Relaxed structures from a DFT study of an O vacancy in a stack of amorphous HfO2 and amorphous SiO2 between TiN(001) electrodes with 1.7 more O per nm²

They can include metastable forms and reference structures, such as a clean host or a free molecule. Learned potentials proposed many of the starting structures, and made any amorphous part.

A periodic cell (Hf35N65O121Si24Ti65), relaxed in r2SCAN:
310
Lattice="10.79 0 0 0 10.79 0 -0.2897 2.055 31.5144" pbc="T T T"
N 3.927 1.934 0.05
N 5.522 4.407 0.027
N 0.557 7.7 0.012
N 2.234 10.209 0.036
Ti 5.956 2.321 0.142
N 8.057 2.72 0.069
Ti 3.48 4.002 0.139
N 9.695 5.264 0.081
Ti 0.993 5.68 0.135
Ti 5.108 6.479 0.139
N 7.18 6.878 0.064
Ti 2.642 8.127 0.138
N 4.674 8.539 0.056
Ti 4.309 10.621 0.068
Ti 6.415 0.252 2.116
N 8.471 0.675 2.081
Ti 10.536 1.08 2.062
N 1.806 1.501 2.075
Ti 3.856 1.892 2.125
N 5.975 2.325 2.113
Ti 8.109 2.728 2.106
N 10.121 3.16 2.082
Ti 1.363 3.522 2.126
N 3.468 3.989 2.116
N 7.625 4.814 2.105
Ti 9.662 5.237 2.122
N 0.971 5.652 2.105
Ti 3.047 6.066 2.122
N 5.136 6.487 2.116
Ti 7.24 6.92 2.119
N 9.277 7.32 2.087
Ti 0.508 7.76 2.133
N 2.627 8.151 2.111
Ti 4.739 8.579 2.146
N 6.804 8.979 2.074
Ti 8.868 9.398 2.092
N 0.144 9.812 2.065
Ti 2.196 10.259 2.105
N 4.306 10.634 2.109
Ti 5.587 4.41 2.159
N 10.534 1.092 4.227
N 3.88 1.917 4.247
Ti 5.971 2.319 4.221
N 8.043 2.745 4.238
N 1.389 3.573 4.224
Ti 3.461 3.992 4.218
N 5.551 4.406 4.236
N 9.693 5.238 4.227
Ti 0.987 5.662 4.206
N 3.055 6.071 4.246
Ti 5.125 6.486 4.213
N 7.214 6.897 4.239
N 0.563 7.738 4.221
Ti 2.636 8.147 4.225
N 4.728 8.562 4.236
Ti 6.811 8.986 4.224
N 8.872 9.39 4.209
N 2.223 10.228 4.25
Ti 4.306 10.64 4.234
N 6.387 11.043 4.23
Ti 8.459 0.678 4.269
Ti 1.811 1.499 4.288
Ti 10.108 3.153 4.276
Ti 7.632 4.813 4.256
Ti 9.282 7.315 4.261
Ti 0.149 9.814 4.251
N 5.96 2.326 6.337
Ti 1.365 3.585 6.335
N 3.46 3.999 6.323
Ti 5.551 4.413 6.31
Ti 9.689 5.243 6.319
N 0.977 5.663 6.346
N 5.14 6.485 6.322
Ti 0.568 7.741 6.316
N 2.652 8.151 6.339
Ti 4.747 8.556 6.321
Ti 8.882 9.383 6.324
Ti 6.39 11.027 6.343
N 8.456 0.671 6.363
Ti 10.533 1.079 6.369
N 1.803 1.508 6.378
Ti 3.878 1.931 6.403
Ti 8.027 2.753 6.382
N 10.098 3.16 6.384
N 7.621 4.819 6.362
Ti 3.076 6.075 6.392
Ti 7.201 6.892 6.382
N 9.289 7.311 6.373
N 6.812 8.974 6.382
N 0.157 9.808 6.372
Ti 2.227 10.219 6.397
N 4.309 10.632 6.362
Ti 8.43 0.636 8.436
Ti 1.752 1.556 8.433
Ti 5.942 2.336 8.417
Ti 10.109 3.213 8.436
N 1.355 3.614 8.444
Ti 3.443 4.021 8.372
N 5.526 4.412 8.362
Ti 7.612 4.774 8.45
N 9.699 5.23 8.409
Ti 0.926 5.687 8.435
Ti 5.163 6.494 8.395
N 0.578 7.739 8.429
Ti 2.664 8.149 8.416
N 4.769 8.572 8.397
N 8.895 9.38 8.406
Ti 4.373 10.566 8.376
N 10.532 1.092 8.548
N 3.86 1.913 8.533
N 3.07 6.076 8.527
N 7.229 6.889 8.54
Ti 9.342 7.3 8.461
Ti 6.843 9.031 8.533
Ti 0.126 9.752 8.455
N 6.375 11.035 8.466
N 8.021 2.735 8.602
N 2.27 10.221 8.694
O 2.899 8.067 10.44
O 5.841 2.468 10.464
O 7.581 4.758 10.495
O 5.193 6.447 10.527
O 9.238 7.103 10.538
O 0.204 9.889 10.478
O 8.52 11.469 10.488
O 1.675 1.895 10.592
O 3.132 4.013 10.564
O 1.017 5.797 10.567
O 7.149 8.897 10.603
Hf 3.862 2.087 10.685
O 10.093 3.037 10.684
Hf 3.262 6.104 10.685
Hf 7.183 6.786 10.728
Hf 7.778 2.757 10.929
Hf 2.161 9.789 11.047
Hf 10.596 0.993 11.093
O 3.965 10.835 11.223
Hf 1.032 3.93 11.396
Hf 10.484 7.061 12.036
Hf 7.908 10.139 12.031
O 1.386 8.174 12.397
O 6.825 1.142 12.479
O 1.316 11.087 12.507
O 10.503 5.039 12.634
O 2.642 5.507 12.629
O 9.438 1.099 12.724
O 3.897 2.157 12.736
O 9.376 8.814 12.742
O 7.975 3.478 12.849
O 7.157 6.665 12.843
O 6.113 9.515 12.941
O 5.102 4.482 13.16
Hf 4.931 11.198 13.208
O 1.421 3.129 13.43
Hf 6.854 4.844 13.823
O 4.176 7.711 13.838
Hf 2.325 7.17 13.851
Hf 3.397 3.913 13.968
Hf 8.058 1.759 14.101
O 10.474 6.979 14.19
Hf 6.134 7.92 14.185
Hf 1.831 1.064 14.306
O 3.352 10.384 14.281
O 8.224 10.411 14.41
Hf 10.629 4.759 14.632
Hf 9.816 8.992 14.758
O 5.959 11.644 14.948
O 1.789 5.494 15.042
O 0.204 10.738 15.011
O 3.523 2.098 15.087
O 9.679 2.952 15.057
O 6.777 3.245 15.187
O 6.074 6.175 15.235
O 1.737 8.39 15.388
O 8.557 5.205 15.492
O 8.005 8.133 15.482
O 4.209 4.271 15.825
O 5.524 9.1 15.787
Hf 3.536 9.229 16.108
O 8.199 1.466 16.242
O 1.279 2.029 16.232
Hf 5.111 2.303 16.275
Hf 7.136 10.331 16.273
O 3.484 7.058 16.517
Hf 10.259 1.132 16.569
O 10.325 7.916 16.701
Hf 8.214 3.515 16.782
O -0.051 5.342 16.759
Hf 1.408 6.829 16.822
Hf 5.011 5.75 16.876
Hf 8.632 6.732 16.915
O 9.186 10.122 16.955
O 3.144 10.897 16.97
O 6.227 3.928 17.526
O 6.091 11.612 17.538
O 9.882 2.798 17.738
O 6.728 6.799 17.716
Hf 2.244 1.597 17.999
O 4.103 2.566 18.123
O 0.517 11.083 18.132
O 1.49 8.484 18.186
O 6.99 9.368 18.176
O 8.67 4.987 18.273
Hf 10.316 9.231 18.406
O 4.149 9.013 18.541
Hf 0.069 4.321 18.606
O 1.609 5.809 18.634
O 4.473 6.252 18.77
O 9.145 7.478 18.991
O 1.499 3.133 19.079
Hf 5.749 7.968 19.086
O 7.539 2.154 19.186
Hf 5.82 3.102 19.327
Hf 7.043 11.018 19.35
Hf 2.532 9.202 19.724
O 9.017 10.359 19.918
O 2.754 11.339 19.894
Hf 2.947 5.761 20.121
Hf 8.414 5.948 20.135
O 5.354 12.038 20.18
O 0.458 9.312 20.385
O 7.034 4.346 20.569
O 4.576 4.511 20.634
O 10.155 4.797 20.556
O 6.309 6.701 20.64
O 3.076 7.614 20.711
O 6.325 9.425 20.655
Si 3.943 11.721 20.927
Si 10.023 10.052 21.183
Si 5.878 5.26 21.295
O 1.716 5.164 21.576
O 4.165 10.285 21.679
O -0.196 11.343 21.929
O 3.756 2.153 21.963
Si 0.296 4.551 21.965
O 8.412 6.246 22.052
Si 5.708 9.838 22.096
O 0.415 2.981 22.291
O 9.288 9.088 22.262
O 6.566 11.113 22.638
O 5.743 5.226 22.885
Si 0.463 1.553 23.007
O 5.613 8.722 23.247
O 10.356 5.182 23.265
O 1.987 11.883 23.353
Si 3.379 1.882 23.547
O 6.542 2.823 23.505
Si 8.921 5.901 23.534
O 0.632 8.515 23.613
Si 9.802 8.678 23.76
Si 6.251 12.077 23.936
Si 6.393 4.336 24.095
O 3.165 9.235 24.072
O 4.641 11.866 24.184
O 9.128 7.315 24.285
O 7.859 4.978 24.356
O 10.488 12.232 24.419
O 3.177 3.187 24.467
Si 4.58 8.553 24.485
Si 1.727 8.918 24.743
O 4.263 6.993 24.773
O 9.5 9.849 24.823
O 7.148 11.684 25.184
O 5.383 4.287 25.366
Si 10.521 10.956 25.445
O 1.188 10.23 25.501
Si 3.836 3.923 25.773
O 1.912 7.67 25.767
O 5.115 9.143 25.892
Si 3.234 6.774 26.034
O 2.915 5.219 26.054
Si 7.112 11.548 26.82
O 10.16 11.431 26.909
O 7.8 10.107 27.131
O 3.754 3.127 27.164
O 5.515 11.606 27.16
O 3.956 7.32 27.386
O 7.746 2.055 27.498
Si 4.864 8.674 27.454
O 8.571 7.398 27.582
O 1.615 12.522 27.588
O 8.04 4.658 27.864
Si 0.05 12.382 28.045
O 10.056 2.994 28.079
Si 7.847 8.796 28.105
O 6.249 8.423 28.201
Si 2.784 2.552 28.347
O 4.079 9.817 28.322
Si 8.452 3.161 28.521
Si 8.462 6.065 28.567
Si 4.905 11.215 28.604
O 3.842 12.345 29.185
O 2.084 3.525 29.407
O 9.796 5.684 29.439
O 8.65 9.223 29.444
O -0.032 11.675 29.479
O 7.319 6.552 29.612
O 6.168 11.03 29.558
Ti 9.886 5.267 31.235
Ti 8.941 9.335 31.25
Ti 8.157 2.777 31.343
Ti 1.591 3.565 31.261
Ti -0.132 11.817 31.305
Ti 7.287 6.854 31.406
Ti 6.495 11.049 31.405
N 6.094 2.345 31.497
N 10.275 3.171 31.468
N 1.126 5.631 31.502
N 2.761 8.121 31.489
N 8.565 11.45 31.506

A periodic cell (Hf35N65O121Si24Ti65), relaxed in r2SCAN:
310
Lattice="10.79 0 0 0 10.79 0 -0.2897 2.055 31.5144" pbc="T T T"
N 6.385 0.279 0.029
N 5.529 4.396 0.024
N 0.56 7.711 0.002
N 8.855 9.387 0.033
N 2.229 10.203 0.037
Ti 8.446 0.678 0.138
N 3.931 1.927 0.059
N 8.056 2.708 0.069
Ti 3.482 4 0.143
N 9.697 5.247 0.073
Ti 0.993 5.667 0.135
Ti 5.113 6.475 0.142
N 7.176 6.87 0.065
Ti 2.634 8.123 0.14
N 4.682 8.532 0.057
Ti 4.322 10.614 0.073
Ti 5.958 2.315 0.162
Ti 6.372 0.239 2.145
N 8.466 0.67 2.113
Ti 10.574 1.084 2.098
N 1.813 1.498 2.08
Ti 3.844 1.887 2.136
N 5.971 2.321 2.129
Ti 8.108 2.766 2.137
N 10.121 3.158 2.1
Ti 1.359 3.528 2.132
N 3.467 3.986 2.121
N 7.623 4.813 2.102
Ti 9.662 5.236 2.12
N 0.971 5.649 2.107
Ti 3.046 6.062 2.124
N 5.133 6.479 2.121
Ti 7.237 6.893 2.123
N 9.279 7.306 2.09
Ti 0.518 7.755 2.137
N 2.627 8.144 2.116
N 6.801 8.966 2.1
Ti 8.872 9.36 2.134
N 0.146 9.806 2.086
Ti 2.202 10.245 2.111
N 4.298 10.625 2.123
Ti 5.585 4.406 2.165
Ti 4.735 8.569 2.154
Ti 8.455 0.671 4.234
N 10.533 1.088 4.242
Ti 5.964 2.316 4.245
N 1.388 3.569 4.232
Ti 3.46 3.992 4.229
N 5.55 4.402 4.241
N 9.691 5.232 4.233
Ti 0.988 5.657 4.214
Ti 5.12 6.48 4.221
N 7.212 6.891 4.247
N 0.562 7.733 4.228
Ti 2.633 8.138 4.233
N 4.725 8.555 4.245
Ti 6.806 8.975 4.247
N 8.871 9.379 4.231
Ti 4.304 10.632 4.25
N 6.381 11.037 4.247
Ti 1.809 1.497 4.293
N 3.879 1.912 4.256
N 8.041 2.744 4.252
Ti 10.11 3.153 4.294
Ti 7.629 4.808 4.261
N 3.053 6.066 4.25
Ti 9.283 7.311 4.263
Ti 0.152 9.807 4.273
N 2.222 10.222 4.26
N 5.957 2.323 6.346
Ti 1.363 3.582 6.342
N 3.457 3.996 6.329
Ti 5.549 4.408 6.318
Ti 9.686 5.24 6.328
N 5.137 6.481 6.329
Ti 0.565 7.737 6.326
N 2.649 8.146 6.346
Ti 4.743 8.551 6.33
Ti 8.879 9.378 6.331
N 8.454 0.666 6.361
Ti 10.529 1.074 6.382
N 1.8 1.504 6.387
Ti 3.871 1.926 6.409
Ti 8.026 2.751 6.387
N 10.096 3.157 6.39
N 7.619 4.814 6.367
N 0.976 5.659 6.352
Ti 3.073 6.072 6.399
Ti 7.2 6.884 6.391
N 9.287 7.307 6.379
N 6.809 8.968 6.39
N 0.154 9.803 6.379
Ti 2.227 10.214 6.407
N 4.306 10.627 6.374
Ti 6.387 11.026 6.356
Ti 8.424 0.633 8.449
Ti 1.75 1.555 8.443
Ti 5.941 2.329 8.418
Ti 10.107 3.205 8.437
Ti 3.439 4.018 8.376
N 5.523 4.409 8.37
N 9.695 5.228 8.415
Ti 0.923 5.686 8.439
Ti 5.16 6.487 8.4
N 0.575 7.734 8.437
Ti 2.664 8.143 8.422
N 4.764 8.568 8.405
N 8.892 9.378 8.414
Ti 4.369 10.561 8.388
N 3.856 1.909 8.539
N 1.351 3.611 8.453
Ti 7.609 4.773 8.456
N 3.067 6.073 8.531
N 7.226 6.884 8.544
Ti 9.34 7.293 8.47
Ti 6.843 9.028 8.528
Ti 0.116 9.75 8.457
N 6.372 11.033 8.478
N 10.528 1.088 8.558
N 8.017 2.73 8.605
N 2.268 10.217 8.704
O 2.898 8.063 10.445
O 5.835 2.469 10.47
O 7.579 4.755 10.5
O 5.19 6.444 10.531
O 9.234 7.101 10.538
O 0.197 9.884 10.483
O 8.515 11.465 10.492
O 1.67 1.895 10.594
O 3.127 4.012 10.568
O 1.013 5.796 10.568
O 7.147 8.893 10.608
Hf 3.858 2.089 10.69
O 10.086 3.034 10.688
Hf 3.26 6.101 10.687
Hf 7.179 6.786 10.729
Hf 7.774 2.756 10.928
Hf 2.157 9.787 11.041
Hf 10.592 0.988 11.093
O 3.965 10.833 11.219
Hf 1.024 3.93 11.391
Hf 10.482 7.06 12.034
Hf 7.905 10.131 12.033
O 1.381 8.176 12.394
O 6.817 1.135 12.477
O 1.314 11.088 12.503
O 10.492 5.036 12.627
O 2.637 5.506 12.627
O 9.434 1.091 12.725
O 3.872 2.148 12.743
O 9.372 8.805 12.744
O 7.971 3.471 12.848
O 7.152 6.659 12.843
O 6.107 9.508 12.94
O 5.096 4.473 13.162
Hf 4.926 11.189 13.199
O 1.401 3.14 13.44
Hf 6.851 4.838 13.819
Hf 2.316 7.168 13.845
O 4.167 7.711 13.845
Hf 3.388 3.916 13.972
Hf 8.052 1.75 14.097
O 10.489 6.974 14.187
Hf 6.128 7.913 14.182
Hf 1.83 1.062 14.301
O 3.348 10.382 14.278
O 8.218 10.404 14.405
Hf 10.64 4.736 14.619
Hf 9.817 8.986 14.756
O 5.95 11.638 14.944
O 1.796 5.485 15.036
O 0.205 10.732 15.004
O 3.514 2.098 15.093
O 9.675 2.94 15.054
O 6.771 3.238 15.183
O 6.07 6.168 15.233
O 1.729 8.387 15.385
O 8.553 5.195 15.481
O 8.001 8.124 15.472
O 4.205 4.27 15.826
O 5.522 9.092 15.786
Hf 3.53 9.222 16.098
O 8.194 1.458 16.238
O 1.27 2.028 16.226
Hf 5.108 2.301 16.269
Hf 7.13 10.327 16.267
O 3.477 7.055 16.512
Hf 10.253 1.126 16.56
O -0.049 5.324 16.744
O 10.318 7.904 16.694
Hf 8.21 3.509 16.773
Hf 1.401 6.82 16.809
Hf 5.005 5.747 16.872
Hf 8.624 6.724 16.899
O 9.185 10.11 16.938
O 3.126 10.884 16.968
O 6.222 3.925 17.521
O 6.086 11.612 17.534
O 9.874 2.787 17.734
O 6.726 6.794 17.713
Hf 2.238 1.594 17.99
O 4.096 2.561 18.115
O 0.508 11.078 18.125
O 1.479 8.475 18.178
O 6.992 9.369 18.167
O 8.667 4.982 18.26
Hf 10.309 9.225 18.398
O 4.144 9.014 18.529
Hf 0.061 4.312 18.596
O 1.6 5.803 18.623
O 4.464 6.259 18.763
O 9.136 7.476 18.98
O 1.49 3.127 19.076
Hf 5.744 7.971 19.073
O 7.535 2.155 19.184
Hf 5.809 3.097 19.318
Hf 7.038 11.02 19.343
Hf 2.523 9.202 19.707
O 9.01 10.357 19.916
O 2.741 11.338 19.89
Hf 2.934 5.764 20.108
Hf 8.401 5.949 20.115
O 5.34 12.033 20.165
O 0.453 9.311 20.377
O 10.141 4.79 20.544
O 7.022 4.346 20.567
O 4.561 4.505 20.606
O 6.296 6.702 20.629
O 6.315 9.423 20.638
O 3.063 7.617 20.7
Si 3.932 11.723 20.918
Si 10.024 10.058 21.176
Si 5.856 5.261 21.272
O 1.703 5.171 21.566
O 4.159 10.29 21.676
O 3.752 2.164 21.95
O -0.191 11.352 21.914
Si 0.284 4.554 21.951
O 8.422 6.294 22.024
Si 5.705 9.846 22.075
O 0.415 2.987 22.29
O 9.304 9.105 22.274
O 6.559 11.138 22.586
O 5.692 5.227 22.86
Si 0.467 1.556 22.996
O 10.337 5.182 23.248
O 5.642 8.745 23.242
O 1.993 11.89 23.343
Si 3.377 1.902 23.535
O 6.55 2.841 23.477
Si 8.915 5.928 23.505
O 0.657 8.514 23.618
Si 9.828 8.683 23.763
Si 6.25 12.092 23.887
Si 6.372 4.353 24.062
O 3.196 9.234 24.064
O 4.645 11.89 24.166
O 7.818 5.036 24.31
O 9.145 7.323 24.282
O 10.505 12.222 24.416
O 3.171 3.201 24.466
Si 4.619 8.576 24.486
Si 1.761 8.917 24.739
O 4.322 7.017 24.795
O 9.534 9.841 24.843
O 7.148 11.651 25.12
O 5.39 4.276 25.354
Si -0.228 10.949 25.442
O 1.23 10.234 25.495
Si 3.841 3.928 25.773
O 1.956 7.679 25.772
O 5.154 9.192 25.885
O 2.959 5.246 26.073
Si 3.287 6.799 26.051
Si 7.157 11.597 26.754
O 10.211 11.431 26.91
Si 8.821 3.452 26.986
O 7.855 10.19 27.144
O 3.749 3.127 27.159
O 5.592 11.699 27.182
O 7.834 2.161 27.327
O 4.006 7.369 27.395
Si 4.922 8.72 27.449
O 8.158 4.828 27.592
O 8.675 7.5 27.616
O 1.684 12.438 27.655
O 10.213 3.101 27.796
Si 0.092 12.425 28.014
Si 7.907 8.877 28.122
O 6.317 8.466 28.177
O 4.156 9.876 28.312
Si 2.818 2.552 28.377
Si 8.525 6.121 28.527
Si 4.982 11.268 28.619
O 3.916 12.389 29.213
O 2.087 3.523 29.412
O 9.797 5.632 29.425
O 8.671 9.29 29.476
O -0.155 11.863 29.481
O 7.334 6.501 29.557
O 6.239 11.075 29.573
Ti 9.876 5.246 31.235
Ti 1.597 3.565 31.287
Ti 8.946 9.351 31.293
Ti -0.147 11.839 31.325
Ti 7.293 6.82 31.378
Ti 6.5 11.039 31.437
N 10.253 3.17 31.503
N 1.122 5.627 31.506
N 2.762 8.116 31.49

A periodic cell (Hf35N65O121Si24Ti65), relaxed in r2SCAN:
310
Lattice="10.79 0 0 0 10.79 0 -0.2897 2.055 31.5144" pbc="T T T"
N 6.358 0.277 0.009
N 3.904 1.918 0.031
N 5.489 4.396 0.003
N 4.655 8.514 0.045
N 8.835 9.394 0.014
N 2.198 10.194 0.005
Ti 3.44 4.014 0.128
N 9.639 5.215 0.052
Ti 0.939 5.629 0.102
Ti 5.078 6.467 0.137
N 7.141 6.855 0.06
Ti 2.629 8.099 0.129
Ti 4.307 10.576 0.064
Ti 5.894 2.323 0.174
N 7.937 2.791 0.176
Ti 6.389 0.231 2.141
N 8.431 0.661 2.1
N 1.755 1.471 2.06
Ti 3.789 1.877 2.128
N 5.924 2.312 2.134
Ti 8.085 2.726 2.118
N 10.078 3.124 2.113
Ti 1.297 3.484 2.091
N 3.419 3.966 2.106
N 7.582 4.801 2.121
Ti 9.615 5.176 2.115
N 0.928 5.619 2.08
Ti 3.012 6.037 2.114
N 5.096 6.467 2.117
Ti 7.199 6.894 2.123
N 9.245 7.289 2.08
Ti 0.476 7.735 2.126
N 2.592 8.126 2.102
N 6.775 8.959 2.088
Ti 8.844 9.374 2.1
N 0.113 9.784 2.058
Ti 2.152 10.234 2.089
N 4.271 10.615 2.11
Ti 10.505 1.061 2.164
Ti 5.553 4.41 2.169
Ti 4.706 8.546 2.153
N 10.496 1.066 4.236
Ti 5.921 2.299 4.228
N 8.004 2.729 4.247
N 1.35 3.551 4.209
Ti 3.418 3.973 4.21
N 5.513 4.389 4.238
N 9.657 5.218 4.227
Ti 0.952 5.637 4.193
N 3.02 6.05 4.239
Ti 5.09 6.464 4.207
N 7.178 6.876 4.24
N 0.533 7.709 4.217
Ti 2.602 8.124 4.216
N 4.694 8.54 4.237
Ti 6.78 8.966 4.227
N 8.84 9.369 4.209
Ti 0.118 9.777 4.24
N 2.19 10.205 4.239
Ti 4.271 10.622 4.237
N 6.347 11.024 4.241
Ti 8.411 0.66 4.279
Ti 1.788 1.482 4.262
N 3.847 1.898 4.251
Ti 10.077 3.145 4.29
Ti 7.596 4.794 4.275
Ti 9.252 7.288 4.253
N 5.926 2.308 6.344
Ti 1.332 3.562 6.336
N 3.425 3.981 6.319
Ti 5.513 4.396 6.31
Ti 9.659 5.229 6.315
N 0.946 5.643 6.339
N 5.107 6.467 6.321
Ti 0.538 7.719 6.315
N 2.619 8.133 6.335
Ti 4.715 8.538 6.319
Ti 8.854 9.364 6.325
Ti 6.352 11.009 6.34
N 8.421 0.652 6.372
Ti 10.502 1.058 6.356
N 1.772 1.489 6.372
Ti 3.845 1.91 6.411
Ti 7.993 2.739 6.394
N 10.065 3.143 6.395
N 7.588 4.8 6.369
Ti 3.044 6.059 6.386
Ti 7.167 6.869 6.385
N 9.259 7.293 6.372
N 6.781 8.956 6.388
N 0.125 9.786 6.37
Ti 2.19 10.202 6.391
N 4.274 10.612 6.364
Ti 8.397 0.62 8.438
Ti 1.725 1.545 8.434
Ti 5.906 2.319 8.425
Ti 10.081 3.201 8.436
N 1.325 3.597 8.444
Ti 3.411 4.002 8.367
N 5.495 4.396 8.364
N 9.67 5.212 8.407
Ti 0.899 5.67 8.429
Ti 5.134 6.482 8.395
N 0.549 7.722 8.427
Ti 2.633 8.13 8.41
N 4.737 8.553 8.395
N 8.865 9.362 8.411
Ti 4.342 10.551 8.377
N 10.505 1.075 8.539
N 3.826 1.897 8.536
Ti 7.578 4.756 8.45
N 3.039 6.06 8.517
N 7.2 6.873 8.543
Ti 9.314 7.282 8.461
Ti 6.817 9.012 8.534
Ti 0.093 9.731 8.455
N 6.345 11.018 8.466
N 7.991 2.717 8.612
N 2.241 10.204 8.697
O 2.878 8.054 10.433
O 5.812 2.455 10.476
O 7.554 4.74 10.5
O 5.169 6.432 10.53
O 9.214 7.083 10.54
O 0.176 9.877 10.475
O 8.499 11.453 10.487
O 1.646 1.89 10.588
O 3.103 4.003 10.562
O 0.992 5.784 10.57
O 7.132 8.88 10.611
Hf 3.832 2.079 10.687
O 10.068 3.027 10.685
Hf 3.237 6.092 10.674
Hf 7.16 6.766 10.732
Hf 7.752 2.742 10.936
Hf 2.143 9.781 11.028
Hf 10.575 0.981 11.086
O 3.951 10.825 11.215
Hf 1.004 3.922 11.396
Hf 10.464 7.049 12.038
Hf 7.901 10.123 12.035
O 1.366 8.17 12.381
O 6.82 1.137 12.476
O 1.308 11.083 12.491
O 10.487 5.027 12.645
O 2.656 5.51 12.624
O 9.428 1.089 12.719
O 3.835 2.138 12.744
O 7.142 6.644 12.849
O 9.365 8.795 12.75
O 7.965 3.465 12.862
O 6.103 9.509 12.944
O 5.111 4.447 13.206
Hf 4.935 11.205 13.195
O 1.399 3.146 13.453
Hf 2.3 7.168 13.835
Hf 6.867 4.831 13.857
O 4.155 7.727 13.882
Hf 3.386 3.935 14.001
Hf 8.064 1.75 14.112
O 10.504 6.971 14.192
Hf 6.127 7.911 14.184
Hf 1.841 1.078 14.276
O 3.355 10.393 14.275
O 8.228 10.404 14.401
Hf 10.648 4.71 14.642
Hf 9.837 8.983 14.765
O 5.966 11.646 14.937
O 1.82 5.482 15.028
O 0.228 10.741 14.986
O 3.535 2.107 15.099
O 9.697 2.91 15.058
O 6.793 3.233 15.23
O 6.082 6.176 15.25
O 1.727 8.385 15.38
O 8.571 5.17 15.518
O 8.016 8.121 15.471
O 5.538 9.091 15.793
O 4.206 4.288 15.856
Hf 3.538 9.226 16.062
O 1.306 2.025 16.224
O 8.216 1.439 16.259
Hf 5.118 2.309 16.276
Hf 7.15 10.319 16.257
Hf 10.286 1.127 16.549
O 3.488 7.081 16.54
O 0.002 5.299 16.748
O 10.335 7.878 16.706
Hf 1.424 6.817 16.817
Hf 8.195 3.467 16.863
Hf 5.018 5.777 16.895
Hf 8.634 6.714 16.901
O 9.235 10.095 16.902
O 3.157 10.864 16.991
O 6.211 3.987 17.54
O 6.088 11.599 17.513
O 9.913 2.782 17.742
O 6.75 6.825 17.716
Hf 2.262 1.586 17.994
O 4.123 2.571 18.137
O 0.544 11.08 18.121
O 1.504 8.482 18.172
O 7.054 9.403 18.176
O 8.706 4.99 18.285
Hf 10.333 9.223 18.394
Hf 0.101 4.309 18.604
O 1.636 5.807 18.638
O 4.205 9.033 18.589
O 4.506 6.297 18.795
O 7.543 2.247 19.047
O 9.156 7.497 19
O 1.517 3.111 19.082
Hf 5.814 8.012 19.098
Hf 5.8 3.167 19.332
Hf 7.085 11.082 19.308
Hf 2.549 9.23 19.693
O 9.053 10.435 19.904
O 2.815 11.352 19.913
Hf 2.968 5.814 20.131
Hf 8.458 5.96 20.139
O 5.422 12.088 20.186
O 0.47 9.332 20.361
O 7.053 4.378 20.578
O 10.196 4.804 20.557
O 4.601 4.567 20.655
O 6.359 6.747 20.65
O 3.046 7.661 20.728
O 6.413 9.504 20.654
Si 4.009 11.75 20.936
Si 10.054 10.091 21.165
Si 5.912 5.312 21.305
O 1.759 5.174 21.584
O 4.272 10.351 21.721
O -0.123 11.347 21.938
O 3.818 2.199 21.956
Si 0.338 4.562 21.965
O 8.463 6.265 22.053
Si 5.815 9.899 22.108
O 9.312 9.125 22.241
O 0.451 2.992 22.289
O 6.673 11.153 22.703
O 5.779 5.303 22.895
Si 0.529 1.569 23.01
O 5.714 8.751 23.229
O 10.404 5.193 23.268
O 6.578 2.897 23.438
O 2.062 11.93 23.357
Si 3.45 1.94 23.544
Si 8.976 5.924 23.533
O 0.68 8.532 23.554
Si 9.852 8.7 23.727
O 3.238 9.225 24.003
Si 6.329 12.168 23.951
Si 6.44 4.39 24.079
O 4.719 11.942 24.199
O 9.189 7.341 24.271
O 7.909 5.013 24.358
O 10.56 12.243 24.428
O 3.236 3.253 24.454
Si 4.667 8.598 24.454
Si 1.797 8.914 24.67
O 4.386 7.043 24.794
O 9.559 9.863 24.804
O 7.25 11.923 25.23
O 5.458 4.301 25.37
O 1.274 10.227 25.435
Si -0.185 10.943 25.422
O 1.978 7.669 25.695
Si 3.903 3.961 25.772
O 5.179 9.258 25.844
Si 3.324 6.834 26.027
O 3.028 5.277 26.088
O 10.29 11.363 26.916
Si 7.238 11.781 26.866
O 3.791 3.146 27.148
O 7.862 10.315 27.165
O 5.652 11.842 27.221
O 4.003 7.454 27.37
Si 4.928 8.797 27.407
O 8.63 7.626 27.48
O 7.93 2.252 27.592
O 8.415 4.887 27.591
O 1.796 12.366 27.646
O 10.38 3.05 27.686
Si 0.202 12.37 27.984
Si 7.891 8.973 28.085
Si 8.886 3.442 28.224
O 6.311 8.531 28.156
O 4.163 9.971 28.242
Si 2.868 2.558 28.356
Si 8.642 6.28 28.427
Si 5.016 11.325 28.614
O 3.966 12.441 29.239
O 10.017 6.041 29.273
O 2.101 3.528 29.364
O 7.455 6.51 29.526
O 8.66 9.285 29.464
O -0.083 11.86 29.471
O 6.249 11.056 29.576
N 8.943 3.529 29.924
Ti 9.758 5.287 30.968
Ti 1.733 3.573 31.251
Ti 7.246 6.82 31.337
Ti 8.889 9.305 31.285
Ti -0.144 11.66 31.306
Ti 8.082 2.757 31.388
Ti 6.485 11.032 31.44
N 1.028 5.559 31.459
N 2.725 8.098 31.473
N 0.236 9.73 31.494
